Relaxed structures from a DFT study of an adlayer of N(CH3)2 on N-terminated ε-TaN(10-11)

They can include metastable forms and reference structures, such as a clean host or a free molecule. Learned potentials proposed many of the starting structures, and made any amorphous part.

A slab (C6H18N51Ta48), relaxed in rev-vdW-DF2 with the first 56 atoms held:
123
Lattice="10.7408 0 0 0 10.4199 0 0 0 27.5" pbc="T T F"
N 3.712 1.023 6
N 9.083 3.628 6
N 3.712 6.233 6
N 9.083 8.838 6
Ta 5.541 0 6.553
Ta 0.17 2.605 6.553
Ta 5.541 5.21 6.553
Ta 0.17 7.815 6.553
Ta 2.224 0 6.961
N 7.594 0.559 6.961
Ta 7.594 2.605 6.961
N 2.224 3.164 6.961
Ta 2.224 5.21 6.961
N 7.594 5.769 6.961
Ta 7.594 7.815 6.961
N 2.224 8.374 6.961
Ta 9.648 0 7.369
Ta 4.277 2.605 7.369
Ta 9.648 5.21 7.369
Ta 4.277 7.815 7.369
N 0.735 1.023 7.922
N 6.106 3.628 7.922
N 0.735 6.233 7.922
N 6.106 8.838 7.922
N 5.292 1.023 8.447
N 10.662 3.628 8.447
N 5.292 6.233 8.447
N 10.662 8.838 8.447
Ta 7.12 0 9
Ta 1.75 2.605 9
Ta 7.12 5.21 9
Ta 1.75 7.815 9
Ta 3.803 0 9.408
N 9.174 0.559 9.408
Ta 9.174 2.605 9.408
N 3.803 3.164 9.408
Ta 3.803 5.21 9.408
N 9.174 5.769 9.408
Ta 9.174 7.815 9.408
N 3.803 8.374 9.408
Ta 0.486 0 9.816
Ta 5.857 2.605 9.816
Ta 0.486 5.21 9.816
Ta 5.857 7.815 9.816
N 2.315 1.023 10.369
N 7.685 3.628 10.369
N 2.315 6.233 10.369
N 7.685 8.838 10.369
N 6.872 1.023 10.894
N 1.501 3.628 10.894
N 6.872 6.233 10.894
N 1.501 8.838 10.894
Ta 8.7 0 11.447
Ta 3.33 2.605 11.447
Ta 8.7 5.21 11.447
Ta 3.33 7.815 11.447
Ta 0.01 2.605 11.847
Ta 5.378 5.205 11.841
Ta 0.023 7.803 11.849
N 5.379 8.365 11.84
N 0.015 0.557 11.851
N 5.389 3.162 11.851
N 0.022 5.76 11.857
Ta 5.386 10.412 11.853
Ta 7.455 2.603 12.273
Ta 2.083 5.205 12.269
Ta 7.436 7.808 12.258
Ta 2.083 10.418 12.27
N 3.893 1.028 12.794
N 9.259 3.637 12.801
N 3.888 6.236 12.792
N 9.271 8.83 12.792
N 8.412 6.205 13.323
N 8.423 0.987 13.38
N 3.057 3.594 13.378
N 3.057 8.802 13.372
Ta 4.996 2.572 13.905
Ta 10.346 5.208 13.921
Ta 4.994 7.777 13.898
Ta 10.357 10.418 13.912
Ta 1.466 2.593 14.237
Ta 6.844 5.205 14.241
Ta 6.848 10.378 14.248
N 1.599 0.599 14.272
N 6.964 3.211 14.266
N 1.593 5.817 14.251
Ta 1.483 7.806 14.267
N 7.002 8.365 14.32
Ta 9.095 7.825 14.586
Ta 3.66 5.205 14.747
Ta 3.692 10.378 14.73
Ta 9.049 2.597 14.752
N 5.386 0.948 15.141
N 0.007 3.573 15.14
N 5.378 6.17 15.149
N 10.724 8.787 15.156
N 8.405 2.224 16.629
H 6.378 2.756 16.642
N 2.949 4.861 16.605
N 3.025 9.793 16.557
H 1.114 0.229 16.683
H 0.979 5.62 16.652
H 4.88 8.79 16.849
H 10.391 1.613 17.047
H 4.885 4.098 17
C 7.183 2.528 17.345
C 1.743 5.22 17.327
C 1.874 10.213 17.337
C 3.974 9.069 17.407
C 3.933 4.28 17.517
C 9.427 1.74 17.555
H 1.313 4.337 17.839
H 3.52 8.134 17.789
H 3.578 3.31 17.917
H 1.418 9.355 17.865
H 9.137 0.762 17.986
H 6.86 1.663 17.958
H 7.334 3.388 18.028
H 2.173 0.54 18.1
H 1.972 5.977 18.103
H 4.272 9.693 18.272
H 9.57 2.461 18.384
H 4.13 4.963 18.366

A slab (C6H18N51Ta48), relaxed in rev-vdW-DF2 with the first 56 atoms held:
123
Lattice="10.7408 0 0 0 10.4199 0 0 0 27.5" pbc="T T F"
N 3.712 1.023 6
N 9.083 3.628 6
N 3.712 6.233 6
N 9.083 8.838 6
Ta 5.541 0 6.553
Ta 0.17 2.605 6.553
Ta 5.541 5.21 6.553
Ta 0.17 7.815 6.553
Ta 2.224 0 6.961
N 7.594 0.559 6.961
Ta 7.594 2.605 6.961
N 2.224 3.164 6.961
Ta 2.224 5.21 6.961
N 7.594 5.769 6.961
Ta 7.594 7.815 6.961
N 2.224 8.374 6.961
Ta 9.648 0 7.369
Ta 4.277 2.605 7.369
Ta 9.648 5.21 7.369
Ta 4.277 7.815 7.369
N 0.735 1.023 7.922
N 6.106 3.628 7.922
N 0.735 6.233 7.922
N 6.106 8.838 7.922
N 5.292 1.023 8.447
N 10.662 3.628 8.447
N 5.292 6.233 8.447
N 10.662 8.838 8.447
Ta 7.12 0 9
Ta 1.75 2.605 9
Ta 7.12 5.21 9
Ta 1.75 7.815 9
Ta 3.803 0 9.408
N 9.174 0.559 9.408
Ta 9.174 2.605 9.408
N 3.803 3.164 9.408
Ta 3.803 5.21 9.408
N 9.174 5.769 9.408
Ta 9.174 7.815 9.408
N 3.803 8.374 9.408
Ta 0.486 0 9.816
Ta 5.857 2.605 9.816
Ta 0.486 5.21 9.816
Ta 5.857 7.815 9.816
N 2.315 1.023 10.369
N 7.685 3.628 10.369
N 2.315 6.233 10.369
N 7.685 8.838 10.369
N 6.872 1.023 10.894
N 1.501 3.628 10.894
N 6.872 6.233 10.894
N 1.501 8.838 10.894
Ta 8.7 0 11.447
Ta 3.33 2.605 11.447
Ta 8.7 5.21 11.447
Ta 3.33 7.815 11.447
Ta 5.38 0 11.847
Ta 0.007 2.599 11.841
Ta 5.393 5.198 11.849
N 0.009 5.761 11.84
N 0.018 0.557 11.851
N 5.392 3.155 11.857
Ta 0.016 7.807 11.853
N 5.386 8.372 11.851
Ta 7.454 2.6 12.269
Ta 2.066 5.203 12.258
Ta 7.453 7.813 12.27
Ta 2.084 10.418 12.273
N 3.889 1.032 12.801
N 9.258 3.631 12.792
N 3.9 6.225 12.792
N 9.263 8.843 12.794
N 3.041 3.601 13.323
N 8.427 0.99 13.378
N 8.427 6.197 13.371
N 3.053 8.802 13.381
Ta 4.976 2.603 13.921
Ta 10.365 5.172 13.898
Ta 4.987 7.813 13.912
Ta 10.366 10.387 13.905
Ta 1.474 2.6 14.241
Ta 1.477 7.773 14.248
Ta 6.836 10.408 14.237
N 1.594 0.606 14.266
N 6.964 3.212 14.251
Ta 6.854 5.201 14.268
N 1.631 5.76 14.32
N 6.97 8.414 14.272
Ta 3.725 5.22 14.586
Ta 9.031 2.6 14.747
Ta 9.062 7.773 14.73
Ta 3.678 10.412 14.752
N 5.377 0.969 15.14
N 0.008 3.566 15.149
N 0.016 8.762 15.142
N 5.354 6.182 15.156
H 1.007 0.147 16.643
N 8.322 2.26 16.606
N 8.391 7.188 16.556
N 3.035 10.038 16.629
H 6.351 3.015 16.651
H 6.483 8.049 16.679
H 10.242 6.178 16.85
H 10.26 1.501 17.003
H 5.023 9.436 17.049
C 7.115 2.618 17.327
C 7.241 7.612 17.334
C 1.812 10.339 17.345
C 9.337 6.462 17.408
C 9.307 1.683 17.519
C 4.058 9.557 17.556
H 6.687 1.735 17.841
H 8.879 5.529 17.791
H 8.954 0.713 17.921
H 6.781 6.755 17.863
H 1.961 0.778 18.029
H 3.772 8.577 17.985
H 1.49 9.473 17.956
H 7.343 3.377 18.102
H 7.54 8.359 18.096
H 9.637 7.087 18.272
H 9.503 2.368 18.366
H 4.196 10.276 18.386

A slab (C6H18N51Ta48), relaxed in rev-vdW-DF2 with the first 56 atoms held:
123
Lattice="10.7408 0 0 0 10.4199 0 0 0 27.5" pbc="T T F"
N 3.712 1.023 6
N 9.083 3.628 6
N 3.712 6.233 6
N 9.083 8.838 6
Ta 5.541 0 6.553
Ta 0.17 2.605 6.553
Ta 5.541 5.21 6.553
Ta 0.17 7.815 6.553
Ta 2.224 0 6.961
N 7.594 0.559 6.961
Ta 7.594 2.605 6.961
N 2.224 3.164 6.961
Ta 2.224 5.21 6.961
N 7.594 5.769 6.961
Ta 7.594 7.815 6.961
N 2.224 8.374 6.961
Ta 9.648 0 7.369
Ta 4.277 2.605 7.369
Ta 9.648 5.21 7.369
Ta 4.277 7.815 7.369
N 0.735 1.023 7.922
N 6.106 3.628 7.922
N 0.735 6.233 7.922
N 6.106 8.838 7.922
N 5.292 1.023 8.447
N 10.662 3.628 8.447
N 5.292 6.233 8.447
N 10.662 8.838 8.447
Ta 7.12 0 9
Ta 1.75 2.605 9
Ta 7.12 5.21 9
Ta 1.75 7.815 9
Ta 3.803 0 9.408
N 9.174 0.559 9.408
Ta 9.174 2.605 9.408
N 3.803 3.164 9.408
Ta 3.803 5.21 9.408
N 9.174 5.769 9.408
Ta 9.174 7.815 9.408
N 3.803 8.374 9.408
Ta 0.486 0 9.816
Ta 5.857 2.605 9.816
Ta 0.486 5.21 9.816
Ta 5.857 7.815 9.816
N 2.315 1.023 10.369
N 7.685 3.628 10.369
N 2.315 6.233 10.369
N 7.685 8.838 10.369
N 6.872 1.023 10.894
N 1.501 3.628 10.894
N 6.872 6.233 10.894
N 1.501 8.838 10.894
Ta 8.7 0 11.447
Ta 3.33 2.605 11.447
Ta 8.7 5.21 11.447
Ta 3.33 7.815 11.447
Ta 5.379 0.001 11.848
N 0.018 0.559 11.848
Ta 0.005 2.602 11.84
Ta 5.393 5.196 11.848
N 0.009 5.762 11.844
N 5.387 8.373 11.85
N 5.391 3.153 11.859
Ta 0.017 7.808 11.857
Ta 2.084 -0.001 12.269
Ta 7.45 2.6 12.269
Ta 2.065 5.205 12.261
Ta 7.456 7.813 12.27
N 3.888 1.031 12.798
N 9.256 3.633 12.794
N 3.901 6.223 12.791
N 9.265 8.843 12.795
N 3.041 3.601 13.324
N 8.425 0.988 13.372
N 8.427 6.198 13.375
N 3.052 8.8 13.363
Ta 4.973 2.596 13.93
Ta 10.364 5.176 13.906
Ta 4.991 7.817 13.906
Ta 10.37 10.39 13.907
Ta 1.469 2.602 14.237
Ta 6.833 10.415 14.248
N 1.596 0.609 14.257
N 6.961 3.21 14.252
Ta 6.85 5.201 14.264
N 1.632 5.772 14.326
Ta 1.48 7.788 14.267
N 6.972 8.422 14.265
Ta 3.726 5.219 14.585
Ta 9.032 2.582 14.739
Ta 9.061 7.783 14.735
Ta 3.684 10.371 14.739
N 5.364 0.963 15.152
N 0.001 3.56 15.153
N 5.354 6.183 15.159
N 0.01 8.78 15.153
N 8.287 2.129 16.565
N 8.37 7.265 16.57
N 2.952 9.8 16.55
H 1.408 0.809 16.712
H 6.418 3.11 16.666
H 6.552 8.316 16.694
H 4.382 8.259 16.848
H 10.072 1.031 16.882
H 10.16 6.159 16.883
C 1.907 0.044 17.316
C 7.13 2.586 17.314
C 7.236 7.752 17.336
C 9.189 1.376 17.437
C 9.275 6.506 17.436
C 3.642 8.84 17.411
H 1.145 9.738 17.657
H 8.682 0.475 17.836
H 6.599 1.733 17.777
H 8.766 5.611 17.843
H 6.673 6.916 17.793
H 2.916 8.129 17.855
H 7.447 3.269 18.127
H 2.341 0.537 18.207
H 7.581 8.415 18.155
H 4.157 9.359 18.244
H 9.526 1.998 18.288
H 9.613 7.132 18.286

A slab (C8H24N52Ta48), relaxed in rev-vdW-DF2 with the first 56 atoms held:
132
Lattice="10.7408 0 0 0 10.4199 0 0 0 27.5" pbc="T T F"
N 3.712 1.023 6
N 9.083 3.628 6
N 3.712 6.233 6
N 9.083 8.838 6
Ta 5.541 0 6.553
Ta 0.17 2.605 6.553
Ta 5.541 5.21 6.553
Ta 0.17 7.815 6.553
Ta 2.224 0 6.961
N 7.594 0.559 6.961
Ta 7.594 2.605 6.961
N 2.224 3.164 6.961
Ta 2.224 5.21 6.961
N 7.594 5.769 6.961
Ta 7.594 7.815 6.961
N 2.224 8.374 6.961
Ta 9.648 0 7.369
Ta 4.277 2.605 7.369
Ta 9.648 5.21 7.369
Ta 4.277 7.815 7.369
N 0.735 1.023 7.922
N 6.106 3.628 7.922
N 0.735 6.233 7.922
N 6.106 8.838 7.922
N 5.292 1.023 8.447
N 10.662 3.628 8.447
N 5.292 6.233 8.447
N 10.662 8.838 8.447
Ta 7.12 0 9
Ta 1.75 2.605 9
Ta 7.12 5.21 9
Ta 1.75 7.815 9
Ta 3.803 0 9.408
N 9.174 0.559 9.408
Ta 9.174 2.605 9.408
N 3.803 3.164 9.408
Ta 3.803 5.21 9.408
N 9.174 5.769 9.408
Ta 9.174 7.815 9.408
N 3.803 8.374 9.408
Ta 0.486 0 9.816
Ta 5.857 2.605 9.816
Ta 0.486 5.21 9.816
Ta 5.857 7.815 9.816
N 2.315 1.023 10.369
N 7.685 3.628 10.369
N 2.315 6.233 10.369
N 7.685 8.838 10.369
N 6.872 1.023 10.894
N 1.501 3.628 10.894
N 6.872 6.233 10.894
N 1.501 8.838 10.894
Ta 8.7 0 11.447
Ta 3.33 2.605 11.447
Ta 8.7 5.21 11.447
Ta 3.33 7.815 11.447
N 0.018 0.553 11.847
Ta 0.012 2.599 11.845
N 5.388 3.158 11.847
Ta 5.382 5.205 11.845
N 0.018 5.763 11.847
Ta 0.012 7.809 11.845
N 5.388 8.368 11.847
Ta 5.382 10.415 11.845
Ta 7.455 2.6 12.268
Ta 2.084 5.205 12.268
Ta 7.455 7.81 12.268
Ta 2.084 10.415 12.268
N 3.889 1.026 12.794
N 9.259 3.631 12.794
N 3.889 6.236 12.794
N 9.259 8.841 12.794
N 8.426 0.987 13.377
N 3.055 3.592 13.378
N 8.426 6.196 13.377
N 3.055 8.802 13.378
Ta 4.99 2.57 13.898
Ta 10.36 5.174 13.898
Ta 4.989 7.78 13.898
Ta 10.36 10.384 13.898
Ta 1.471 2.576 14.232
Ta 6.842 5.182 14.233
Ta 1.471 7.786 14.232
Ta 6.842 10.392 14.232
N 1.592 0.584 14.266
N 6.963 3.19 14.265
N 1.593 5.793 14.266
N 6.963 8.4 14.264
Ta 9.043 2.59 14.748
Ta 3.673 5.196 14.749
Ta 9.043 7.8 14.747
Ta 3.673 10.407 14.749
N 5.38 0.953 15.136
N 0.009 3.556 15.136
N 5.38 6.163 15.136
N 0.009 8.766 15.136
N 8.41 2.205 16.628
N 3.048 4.817 16.633
N 8.408 7.412 16.627
N 3.048 10.028 16.633
H 1.001 0.075 16.652
H 6.371 2.701 16.652
H 1.002 5.284 16.652
H 6.37 7.917 16.651
H 10.412 1.65 17.047
H 10.408 6.849 17.043
H 5.057 4.293 17.06
H 5.057 9.508 17.062
C 7.181 2.471 17.348
C 7.179 7.683 17.347
C 1.815 5.071 17.351
C 1.814 10.281 17.35
C 9.44 1.725 17.549
C 9.435 6.927 17.546
C 4.082 4.356 17.558
C 4.082 9.57 17.559
H 9.181 0.723 17.944
H 6.873 1.589 17.943
H 9.173 5.926 17.939
H 6.868 6.8 17.94
H 1.518 9.398 17.95
H 3.836 3.353 17.958
H 1.519 4.188 17.951
H 3.837 8.566 17.96
H 1.937 0.713 18.05
H 7.318 3.317 18.053
H 1.939 5.922 18.05
H 7.32 8.526 18.053
H 9.549 2.422 18.403
H 4.179 5.059 18.41
H 9.548 7.622 18.402
H 4.176 10.273 18.411

A slab (C8H24N52Ta48), relaxed in rev-vdW-DF2 with the first 56 atoms held:
132
Lattice="10.7408 0 0 0 10.4199 0 0 0 27.5" pbc="T T F"
N 3.712 1.023 6
N 9.083 3.628 6
N 3.712 6.233 6
N 9.083 8.838 6
Ta 5.541 0 6.553
Ta 0.17 2.605 6.553
Ta 5.541 5.21 6.553
Ta 0.17 7.815 6.553
Ta 2.224 0 6.961
N 7.594 0.559 6.961
Ta 7.594 2.605 6.961
N 2.224 3.164 6.961
Ta 2.224 5.21 6.961
N 7.594 5.769 6.961
Ta 7.594 7.815 6.961
N 2.224 8.374 6.961
Ta 9.648 0 7.369
Ta 4.277 2.605 7.369
Ta 9.648 5.21 7.369
Ta 4.277 7.815 7.369
N 0.735 1.023 7.922
N 6.106 3.628 7.922
N 0.735 6.233 7.922
N 6.106 8.838 7.922
N 5.292 1.023 8.447
N 10.662 3.628 8.447
N 5.292 6.233 8.447
N 10.662 8.838 8.447
Ta 7.12 0 9
Ta 1.75 2.605 9
Ta 7.12 5.21 9
Ta 1.75 7.815 9
Ta 3.803 0 9.408
N 9.174 0.559 9.408
Ta 9.174 2.605 9.408
N 3.803 3.164 9.408
Ta 3.803 5.21 9.408
N 9.174 5.769 9.408
Ta 9.174 7.815 9.408
N 3.803 8.374 9.408
Ta 0.486 0 9.816
Ta 5.857 2.605 9.816
Ta 0.486 5.21 9.816
Ta 5.857 7.815 9.816
N 2.315 1.023 10.369
N 7.685 3.628 10.369
N 2.315 6.233 10.369
N 7.685 8.838 10.369
N 6.872 1.023 10.894
N 1.501 3.628 10.894
N 6.872 6.233 10.894
N 1.501 8.838 10.894
Ta 8.7 0 11.447
Ta 3.33 2.605 11.447
Ta 8.7 5.21 11.447
Ta 3.33 7.815 11.447
Ta 0.011 2.599 11.845
Ta 5.384 5.205 11.85
N 0.02 5.767 11.845
Ta 0.01 7.813 11.848
N 5.388 8.369 11.844
Ta 5.379 10.416 11.842
N 0.015 0.552 11.85
N 5.39 3.159 11.851
Ta 7.455 2.602 12.274
Ta 2.087 5.206 12.266
Ta 7.454 7.811 12.264
Ta 2.079 10.415 12.266
N 3.885 1.026 12.794
N 9.261 3.631 12.794
N 3.892 6.235 12.794
N 9.258 8.842 12.792
N 8.424 0.986 13.387
N 3.057 3.593 13.375
N 8.424 6.193 13.355
N 3.054 8.799 13.365
Ta 4.988 2.57 13.905
Ta 10.364 5.187 13.894
Ta 4.994 7.779 13.901
Ta 10.354 10.381 13.911
Ta 1.47 2.583 14.231
Ta 6.828 10.391 14.224
N 1.589 0.588 14.259
N 6.962 3.2 14.275
Ta 6.846 5.197 14.26
N 1.598 5.811 14.252
Ta 1.468 7.802 14.253
N 6.967 8.402 14.256
Ta 3.67 5.2 14.746
Ta 9.055 7.749 14.733
Ta 3.67 10.376 14.731
Ta 9.047 2.602 14.754
N 5.367 0.94 15.142
N 0.013 3.567 15.137
N 5.371 6.178 15.153
N 10.73 8.77 15.153
N 8.315 7.135 16.533
N 2.947 9.824 16.548
H 1.074 0.349 16.643
H 6.383 2.625 16.648
N 2.98 4.852 16.613
N 8.454 2.269 16.66
H 1.063 5.712 16.653
H 6.846 8.645 16.717
H 9.616 5.478 16.813
H 4.699 8.668 16.846
H 4.891 4.028 17.002
H 10.486 1.898 17.143
C 1.785 5.246 17.331
C 7.31 7.848 17.309
C 1.804 10.297 17.306
C 7.193 2.442 17.356
C 8.945 6.128 17.387
C 3.837 9.048 17.41
C 3.949 4.246 17.522
C 9.497 1.9 17.616
H 6.511 7.159 17.648
H 1.297 4.373 17.806
H 3.304 8.171 17.828
H 1.298 9.46 17.823
H 6.935 1.532 17.934
H 3.564 3.29 17.932
H 8.171 5.488 17.858
H 9.309 0.892 18.035
H 2.123 0.609 18.076
H 7.258 3.282 18.076
H 2.037 5.967 18.134
H 9.523 6.608 18.202
H 7.771 8.309 18.204
H 4.207 9.665 18.253
H 4.171 4.927 18.367
H 9.52 2.624 18.455

A slab (C8H24N52Ta48), relaxed in rev-vdW-DF2 with the first 56 atoms held:
132
Lattice="10.7408 0 0 0 10.4199 0 0 0 27.5" pbc="T T F"
N 3.712 1.023 6
N 9.083 3.628 6
N 3.712 6.233 6
N 9.083 8.838 6
Ta 5.541 0 6.553
Ta 0.17 2.605 6.553
Ta 5.541 5.21 6.553
Ta 0.17 7.815 6.553
Ta 2.224 0 6.961
N 7.594 0.559 6.961
Ta 7.594 2.605 6.961
N 2.224 3.164 6.961
Ta 2.224 5.21 6.961
N 7.594 5.769 6.961
Ta 7.594 7.815 6.961
N 2.224 8.374 6.961
Ta 9.648 0 7.369
Ta 4.277 2.605 7.369
Ta 9.648 5.21 7.369
Ta 4.277 7.815 7.369
N 0.735 1.023 7.922
N 6.106 3.628 7.922
N 0.735 6.233 7.922
N 6.106 8.838 7.922
N 5.292 1.023 8.447
N 10.662 3.628 8.447
N 5.292 6.233 8.447
N 10.662 8.838 8.447
Ta 7.12 0 9
Ta 1.75 2.605 9
Ta 7.12 5.21 9
Ta 1.75 7.815 9
Ta 3.803 0 9.408
N 9.174 0.559 9.408
Ta 9.174 2.605 9.408
N 3.803 3.164 9.408
Ta 3.803 5.21 9.408
N 9.174 5.769 9.408
Ta 9.174 7.815 9.408
N 3.803 8.374 9.408
Ta 0.486 0 9.816
Ta 5.857 2.605 9.816
Ta 0.486 5.21 9.816
Ta 5.857 7.815 9.816
N 2.315 1.023 10.369
N 7.685 3.628 10.369
N 2.315 6.233 10.369
N 7.685 8.838 10.369
N 6.872 1.023 10.894
N 1.501 3.628 10.894
N 6.872 6.233 10.894
N 1.501 8.838 10.894
Ta 8.7 0 11.447
Ta 3.33 2.605 11.447
Ta 8.7 5.21 11.447
Ta 3.33 7.815 11.447
Ta 0.011 2.599 11.845
Ta 5.384 5.205 11.85
N 0.02 5.767 11.845
Ta 0.01 7.813 11.848
N 5.388 8.369 11.844
Ta 5.379 10.416 11.842
N 0.015 0.552 11.85
N 5.39 3.159 11.851
Ta 7.455 2.602 12.274
Ta 2.087 5.206 12.266
Ta 7.454 7.811 12.265
Ta 2.079 10.415 12.267
N 3.885 1.026 12.794
N 9.261 3.631 12.794
N 3.892 6.235 12.794
N 9.258 8.842 12.792
N 8.424 0.986 13.387
N 3.057 3.593 13.375
N 8.424 6.193 13.355
N 3.054 8.799 13.366
Ta 4.988 2.57 13.905
Ta 10.364 5.187 13.894
Ta 4.994 7.779 13.901
Ta 10.354 10.381 13.911
Ta 1.47 2.583 14.232
Ta 6.829 10.391 14.224
N 1.589 0.588 14.26
N 6.962 3.2 14.275
Ta 6.846 5.197 14.26
N 1.598 5.811 14.252
Ta 1.468 7.802 14.252
N 6.967 8.402 14.256
Ta 3.67 5.199 14.746
Ta 9.055 7.748 14.733
Ta 3.67 10.377 14.731
Ta 9.047 2.601 14.754
N 5.367 0.94 15.142
N 0.013 3.567 15.137
N 5.371 6.178 15.153
N 10.73 8.769 15.152
N 8.317 7.134 16.534
N 2.949 9.83 16.55
H 1.07 0.342 16.644
H 6.382 2.627 16.648
N 2.977 4.851 16.611
N 8.452 2.265 16.658
H 1.063 5.719 16.652
H 6.854 8.65 16.719
H 9.614 5.475 16.813
H 4.71 8.688 16.848
H 4.883 4.015 17
H 10.483 1.889 17.141
C 1.784 5.249 17.329
C 7.313 7.85 17.31
C 1.804 10.296 17.308
C 7.192 2.439 17.356
C 8.943 6.125 17.388
C 3.846 9.061 17.412
C 3.942 4.239 17.52
C 9.495 1.891 17.614
H 6.512 7.164 17.648
H 1.292 4.378 17.803
H 3.32 8.18 17.83
H 1.303 9.456 17.826
H 6.932 1.528 17.931
H 3.553 3.285 17.93
H 8.167 5.487 17.858
H 9.306 0.881 18.028
H 2.119 0.611 18.077
H 7.26 3.278 18.079
H 2.039 5.969 18.133
H 9.522 6.603 18.204
H 7.776 8.308 18.206
H 4.212 9.682 18.254
H 4.169 4.918 18.366
H 9.519 2.611 18.456

A slab (C8H24N52Ta48), relaxed in rev-vdW-DF2 with the first 56 atoms held:
132
Lattice="10.7408 0 0 0 10.4199 0 0 0 27.5" pbc="T T F"
N 3.712 1.023 6
N 9.083 3.628 6
N 3.712 6.233 6
N 9.083 8.838 6
Ta 5.541 0 6.553
Ta 0.17 2.605 6.553
Ta 5.541 5.21 6.553
Ta 0.17 7.815 6.553
Ta 2.224 0 6.961
N 7.594 0.559 6.961
Ta 7.594 2.605 6.961
N 2.224 3.164 6.961
Ta 2.224 5.21 6.961
N 7.594 5.769 6.961
Ta 7.594 7.815 6.961
N 2.224 8.374 6.961
Ta 9.648 0 7.369
Ta 4.277 2.605 7.369
Ta 9.648 5.21 7.369
Ta 4.277 7.815 7.369
N 0.735 1.023 7.922
N 6.106 3.628 7.922
N 0.735 6.233 7.922
N 6.106 8.838 7.922
N 5.292 1.023 8.447
N 10.662 3.628 8.447
N 5.292 6.233 8.447
N 10.662 8.838 8.447
Ta 7.12 0 9
Ta 1.75 2.605 9
Ta 7.12 5.21 9
Ta 1.75 7.815 9
Ta 3.803 0 9.408
N 9.174 0.559 9.408
Ta 9.174 2.605 9.408
N 3.803 3.164 9.408
Ta 3.803 5.21 9.408
N 9.174 5.769 9.408
Ta 9.174 7.815 9.408
N 3.803 8.374 9.408
Ta 0.486 0 9.816
Ta 5.857 2.605 9.816
Ta 0.486 5.21 9.816
Ta 5.857 7.815 9.816
N 2.315 1.023 10.369
N 7.685 3.628 10.369
N 2.315 6.233 10.369
N 7.685 8.838 10.369
N 6.872 1.023 10.894
N 1.501 3.628 10.894
N 6.872 6.233 10.894
N 1.501 8.838 10.894
Ta 8.7 0 11.447
Ta 3.33 2.605 11.447
Ta 8.7 5.21 11.447
Ta 3.33 7.815 11.447
N 0.02 0.557 11.846
Ta 0.01 2.603 11.848
N 5.388 3.159 11.844
Ta 5.379 5.207 11.843
Ta 0.011 7.809 11.845
Ta 5.384 10.415 11.85
N 0.015 5.762 11.85
N 5.39 8.369 11.851
Ta 7.454 2.601 12.264
Ta 2.079 5.205 12.266
Ta 7.455 7.812 12.274
Ta 2.087 10.416 12.266
N 3.892 1.025 12.794
N 9.258 3.632 12.792
N 3.885 6.236 12.794
N 9.261 8.841 12.794
N 8.424 0.983 13.355
N 3.054 3.589 13.365
N 8.424 6.196 13.387
N 3.056 8.803 13.375
Ta 4.995 2.569 13.901
Ta 10.354 5.171 13.911
Ta 4.988 7.78 13.905
Ta 10.364 10.397 13.894
Ta 6.828 5.181 14.225
Ta 1.47 7.793 14.232
N 1.598 0.601 14.252
Ta 1.468 2.592 14.253
N 6.967 3.192 14.256
N 1.589 5.797 14.26
N 6.962 8.41 14.274
Ta 6.846 10.407 14.26
Ta 9.055 2.539 14.733
Ta 3.67 5.166 14.731
Ta 3.67 10.41 14.746
Ta 9.047 7.811 14.754
N 5.367 6.15 15.142
N 0.013 8.777 15.137
N 5.371 0.968 15.153
N 10.73 3.56 15.153
N 8.317 1.927 16.534
N 2.948 4.611 16.547
H 1.075 5.554 16.643
H 6.38 7.848 16.647
N 2.98 10.066 16.614
H 1.062 0.504 16.652
H 6.847 3.437 16.717
N 8.447 7.472 16.656
H 9.617 0.27 16.814
H 4.7 3.454 16.845
H 4.891 9.244 17.005
H 10.476 7.079 17.134
C 1.784 0.039 17.33
C 7.311 2.64 17.31
C 1.805 5.083 17.307
C 8.947 0.921 17.389
C 3.838 3.834 17.409
C 7.189 7.653 17.354
C 3.949 9.463 17.524
C 9.488 7.087 17.609
H 6.514 1.952 17.651
H 3.306 2.957 17.827
H 1.3 4.245 17.823
H 1.297 9.585 17.806
H 8.173 0.282 17.862
H 6.923 6.743 17.928
H 3.566 8.508 17.937
H 9.292 6.077 18.02
H 2.035 0.761 18.134
H 2.124 5.814 18.076
H 7.263 8.49 18.078
H 9.527 1.402 18.202
H 7.773 3.103 18.204
H 4.21 4.451 18.252
H 4.171 10.147 18.368
H 9.519 7.804 18.453
